Relaxed structures from a DFT study of the reaction SiF4* → SiF3* + F* on Si-terminated tetragonal MoSi2(112) precovered with 14.5 F per nm²

They can include metastable forms and reference structures, such as a clean host or a free molecule. Learned potentials proposed many of the starting structures, and made any amorphous part.

A slab (F18Mo24Si60), relaxed in rev-vdW-DF2 with the first 48 atoms held:
102
Lattice="12.8556 0 0 -3.222 9.6417 0 0 0 25" pbc="T T F"
Si 3.178 3.18 6
Si 9.606 3.18 6
Si -0.039 6.394 6
Si 6.389 6.394 6
Si 3.172 9.608 6
Si 9.6 9.608 6
Si 5.609 2.397 6.673
Si 12.036 2.397 6.673
Si 2.392 5.611 6.673
Si 8.82 5.611 6.673
Si -0.825 8.825 6.673
Si 5.603 8.825 6.673
Mo 1.581 1.583 7.321
Mo 8.009 1.583 7.321
Mo 4.793 4.797 7.321
Mo 11.22 4.797 7.321
Mo 1.576 8.011 7.321
Mo 8.004 8.011 7.321
Si 3.982 0.769 7.968
Si 10.41 0.769 7.968
Si 0.765 3.983 7.968
Si 7.193 3.983 7.968
Si 3.977 7.197 7.968
Si 10.404 7.197 7.968
Si 3.196 3.199 8.641
Si 9.624 3.199 8.641
Si -0.02 6.413 8.641
Si 6.407 6.413 8.641
Si 3.191 9.627 8.641
Si 9.619 9.627 8.641
Mo 5.597 2.385 9.289
Mo 12.024 2.385 9.289
Mo 2.38 5.599 9.289
Mo 8.808 5.599 9.289
Mo -0.836 8.813 9.289
Mo 5.591 8.813 9.289
Si 1.57 1.571 9.937
Si 7.997 1.571 9.937
Si 4.781 4.785 9.937
Si 11.209 4.785 9.937
Si 1.564 7.999 9.937
Si 7.992 7.999 9.937
Si 4 0.787 10.609
Si 10.428 0.787 10.609
Si 0.784 4.001 10.609
Si 7.212 4.001 10.609
Si 3.995 7.215 10.609
Si 10.423 7.215 10.609
Mo 9.602 3.174 11.19
Mo 9.594 9.602 11.2
Mo 3.189 3.177 11.293
Mo -0.034 6.404 11.345
Mo 6.393 6.399 11.293
Mo 3.193 9.631 11.269
Si 12.023 2.409 11.825
Si 5.598 2.369 12.016
Si 2.367 5.567 11.969
Si 8.8 5.58 11.996
Si -0.87 8.817 12.007
Si 5.601 8.81 11.969
Si 1.585 8.015 12.428
Si 8.069 1.632 12.501
Si 8.033 8.055 12.494
Si 1.53 1.557 12.649
Si 4.798 4.745 12.571
Si 11.148 4.738 12.676
Mo 10.456 0.805 13.121
Mo 0.732 3.922 13.122
Mo 3.995 0.839 13.239
Mo 7.274 4.003 13.23
Mo 4.031 7.255 13.184
Mo 10.405 7.25 13.256
Si 9.658 3.103 13.731
Si 9.552 9.57 13.716
Si 3.059 3.198 13.847
Si 2.926 9.424 13.767
Si 6.248 6.18 13.857
Si -0.227 6.533 13.929
Si -0.592 2.194 14.323
F 0.814 7.513 14.751
F 0.259 5.234 14.884
F 7.391 0.457 15.042
F 3.039 6.25 15.005
F 6.966 7.134 15.047
Si 5.139 8.574 14.999
F 6.483 9.552 15.085
F 9.408 6.171 15.183
F 6.175 2.774 15.298
F -0.572 9.613 15.318
Si 8.459 4.811 15.399
Si 4.888 1.749 15.451
Si -1.7 8.408 15.471
Si 3.386 4.739 15.6
F 9.536 3.85 16.175
F 4.795 5.052 16.274
F -2.852 9.123 16.362
F 5.326 0.609 16.498
F 3.941 2.574 16.508
F 4.911 8.157 16.513
F -1.09 7.423 16.581
F 2.287 4.604 16.732
F 7.534 5.165 16.651
